Relaxed crystal structures

Nb4N5 (P-3m1), relaxed in r2SCAN:
{"group": "P-3m1", "cell": {"a": 2.995, "c": 12.201}, "sites": [["Nb", "2d", "1/3", "2/3", 0.114], ["Nb", "2d", "1/3", "2/3", 0.6605], ["N", "1a", 0, 0, 0], ["N", "2c", 0, 0, 0.2242], ["N", "2c", 0, 0, 0.4435]]}

Pt2Nb4N3 (P-3m1), relaxed in r2SCAN:
{"group": "P-3m1", "cell": {"a": 2.943, "c": 15.127}, "sites": [["Nb", "2d", "1/3", "2/3", 0.0929], ["Nb", "2d", "1/3", "2/3", 0.7224], ["Pt", "2d", "1/3", "2/3", 0.4234], ["N", "1a", 0, 0, 0], ["N", "2c", 0, 0, 0.183]]}

Pt2Nb4N3 (P63/mmc), no spin, relaxed in r2SCAN:
{"group": "P6_3/mmc", "cell": {"a": 2.926, "c": 30.737}, "sites": [["N", "2c", "1/3", "2/3", 0.25], ["N", "4f", "1/3", "2/3", 0.1567], ["Nb", "4f", "1/3", "2/3", 0.703], ["Nb", "4f", "1/3", "2/3", 0.6091], ["Pt", "4f", "1/3", "2/3", 0.0389]]}

Pt2Nb7N6 (R3m), relaxed in r2SCAN:
{"group": "R3m", "cell": {"a": 2.94, "c": 71.869}, "sites": [["Nb", "3a", 0, 0, 0], ["Nb", "3a", 0, 0, 0.0401], ["Nb", "3a", 0, 0, 0.0802], ["Nb", "3a", 0, 0, 0.1203], ["Nb", "3a", 0, 0, 0.9599], ["Nb", "3a", 0, 0, 0.9198], ["Nb", "3a", 0, 0, 0.8797], ["N", "3a", 0, 0, 0.3534], ["N", "3a", 0, 0, 0.3934], ["N", "3a", 0, 0, 0.4333], ["N", "3a", 0, 0, 0.3133], ["N", "3a", 0, 0, 0.2732], ["N", "3a", 0, 0, 0.2334], ["Pt", "3a", 0, 0, 0.4834], ["Pt", "3a", 0, 0, 0.1831]]}

Nb8O7N9 (P1), relaxed in r2SCAN:
{"group": "P1", "cell": {"a": 9.973, "b": 5.056, "c": 5.209, "alpha": 89.88, "beta": 99.89, "gamma": 90.37}, "sites": [["Nb", "1a", 0.146, 0.046, 0.213], ["Nb", "1a", 0.3502, 0.5484, 0.2721], ["Nb", "1a", 0.3501, 0.9509, 0.7729], ["Nb", "1a", 0.1417, 0.4489, 0.7132], ["Nb", "1a", 0.6422, 0.053, 0.212], ["Nb", "1a", 0.8477, 0.5565, 0.2746], ["Nb", "1a", 0.8494, 0.9564, 0.774], ["Nb", "1a", 0.6429, 0.4565, 0.7128], ["N", "1a", 0.0263, 0.3287, 0.3383], ["O", "1a", 0.4657, 0.8255, 0.1428], ["O", "1a", 0.4656, 0.6801, 0.6438], ["O", "1a", 0.0274, 0.1762, 0.8383], ["O", "1a", 0.5275, 0.3263, 0.3426], ["O", "1a", 0.9649, 0.832, 0.1492], ["O", "1a", 0.9641, 0.6826, 0.6503], ["O", "1a", 0.5268, 0.1812, 0.8417], ["N", "1a", 0.2181, 0.7523, 0.4656], ["N", "1a", 0.2762, 0.2556, 0.016], ["N", "1a", 0.2746, 0.2461, 0.5158], ["N", "1a", 0.2197, 0.7448, 0.9663], ["N", "1a", 0.7164, 0.7635, 0.4709], ["N", "1a", 0.774, 0.2607, 0.0177], ["N", "1a", 0.7751, 0.2514, 0.5174], ["N", "1a", 0.7171, 0.7504, 0.9689]]}

Ir2Nb4N3 (R3m), relaxed in r2SCAN:
{"group": "R3m", "cell": {"a": 2.91, "c": 45.712}, "sites": [["Nb", "3a", 0, 0, 0.032], ["Nb", "3a", 0, 0, 0.0952], ["Nb", "3a", 0, 0, 0.9687], ["Nb", "3a", 0, 0, 0.9055], ["N", "3a", 0, 0, 0.3336], ["N", "3a", 0, 0, 0.3963], ["N", "3a", 0, 0, 0.2709], ["Ir", "3a", 0, 0, 0.475], ["Ir", "3a", 0, 0, 0.1916]]}

Ir2Nb9N8 (R3m), relaxed in r2SCAN:
{"group": "R3m", "cell": {"a": 2.935, "c": 88.713}, "sites": [["Nb", "3a", 0, 0, 0], ["Nb", "3a", 0, 0, 0.0325], ["Nb", "3a", 0, 0, 0.065], ["Nb", "3a", 0, 0, 0.0975], ["Nb", "3a", 0, 0, 0.13], ["Nb", "3a", 0, 0, 0.9675], ["Nb", "3a", 0, 0, 0.935], ["Nb", "3a", 0, 0, 0.9025], ["Nb", "3a", 0, 0, 0.87], ["N", "3a", 0, 0, 0.3496], ["N", "3a", 0, 0, 0.382], ["N", "3a", 0, 0, 0.4145], ["N", "3a", 0, 0, 0.4467], ["N", "3a", 0, 0, 0.3171], ["N", "3a", 0, 0, 0.2846], ["N", "3a", 0, 0, 0.2522], ["N", "3a", 0, 0, 0.2199], ["Ir", "3a", 0, 0, 0.487], ["Ir", "3a", 0, 0, 0.1793]]}

Ir2Nb9N8 (R3m), relaxed in LDA:
{"group": "R3m", "cell": {"a": 2.899, "c": 87.73}, "sites": [["Nb", "3a", 0, 0, 0], ["Nb", "3a", 0, 0, 0.0325], ["Nb", "3a", 0, 0, 0.0649], ["Nb", "3a", 0, 0, 0.0974], ["Nb", "3a", 0, 0, 0.1298], ["Nb", "3a", 0, 0, 0.9675], ["Nb", "3a", 0, 0, 0.9351], ["Nb", "3a", 0, 0, 0.9026], ["Nb", "3a", 0, 0, 0.8702], ["N", "3a", 0, 0, 0.3496], ["N", "3a", 0, 0, 0.382], ["N", "3a", 0, 0, 0.4144], ["N", "3a", 0, 0, 0.4466], ["N", "3a", 0, 0, 0.3171], ["N", "3a", 0, 0, 0.2847], ["N", "3a", 0, 0, 0.2522], ["N", "3a", 0, 0, 0.22], ["Ir", "3a", 0, 0, 0.4871], ["Ir", "3a", 0, 0, 0.1792]]}

Os2Nb4N3 (R3m), relaxed in LDA:
{"group": "R3m", "cell": {"a": 2.867, "c": 45.43}, "sites": [["Nb", "3a", 0, 0, 0.0318], ["Nb", "3a", 0, 0, 0.0946], ["Nb", "3a", 0, 0, 0.9688], ["Nb", "3a", 0, 0, 0.906], ["N", "3a", 0, 0, 0.3336], ["N", "3a", 0, 0, 0.396], ["N", "3a", 0, 0, 0.2711], ["Os", "3a", 0, 0, 0.4771], ["Os", "3a", 0, 0, 0.1893]]}

Pt2Nb11N10 (R3m), relaxed in r2SCAN:
{"group": "R3m", "cell": {"a": 2.941, "c": 106.758}, "sites": [["Nb", "3a", 0, 0, 0], ["Nb", "3a", 0, 0, 0.027], ["Nb", "3a", 0, 0, 0.054], ["Nb", "3a", 0, 0, 0.081], ["Nb", "3a", 0, 0, 0.108], ["Nb", "3a", 0, 0, 0.135], ["Nb", "3a", 0, 0, 0.973], ["Nb", "3a", 0, 0, 0.946], ["Nb", "3a", 0, 0, 0.9191], ["Nb", "3a", 0, 0, 0.892], ["Nb", "3a", 0, 0, 0.865], ["N", "3a", 0, 0, 0.3468], ["N", "3a", 0, 0, 0.3738], ["N", "3a", 0, 0, 0.4008], ["N", "3a", 0, 0, 0.4278], ["N", "3a", 0, 0, 0.4546], ["N", "3a", 0, 0, 0.3198], ["N", "3a", 0, 0, 0.2929], ["N", "3a", 0, 0, 0.2659], ["N", "3a", 0, 0, 0.2389], ["N", "3a", 0, 0, 0.2122], ["Pt", "3a", 0, 0, 0.8224], ["Pt", "3a", 0, 0, 0.511]]}

Pt2Nb11N10 (P3m1), relaxed in r2SCAN:
{"group": "P3m1", "cell": {"a": 2.953, "c": 35.793}, "sites": [["Nb", "1a", 0, 0, 0.0349], ["Nb", "1a", 0, 0, 0.116], ["Nb", "1a", 0, 0, 0.1964], ["Nb", "1a", 0, 0, 0.2768], ["Nb", "1a", 0, 0, 0.3572], ["Nb", "1a", 0, 0, 0.4376], ["Nb", "1a", 0, 0, 0.518], ["Nb", "1a", 0, 0, 0.5983], ["Nb", "1a", 0, 0, 0.6788], ["Nb", "1a", 0, 0, 0.759], ["Nb", "1a", 0, 0, 0.8853], ["N", "1b", "1/3", "2/3", 0.0029], ["N", "1b", "1/3", "2/3", 0.0773], ["N", "1b", "1/3", "2/3", 0.1566], ["N", "1b", "1/3", "2/3", 0.2368], ["N", "1b", "1/3", "2/3", 0.3171], ["N", "1b", "1/3", "2/3", 0.3974], ["N", "1b", "1/3", "2/3", 0.4778], ["N", "1b", "1/3", "2/3", 0.5581], ["N", "1b", "1/3", "2/3", 0.6384], ["N", "1b", "1/3", "2/3", 0.7184], ["Pt", "1b", "1/3", "2/3", 0.8216], ["Pt", "1b", "1/3", "2/3", 0.9444]]}
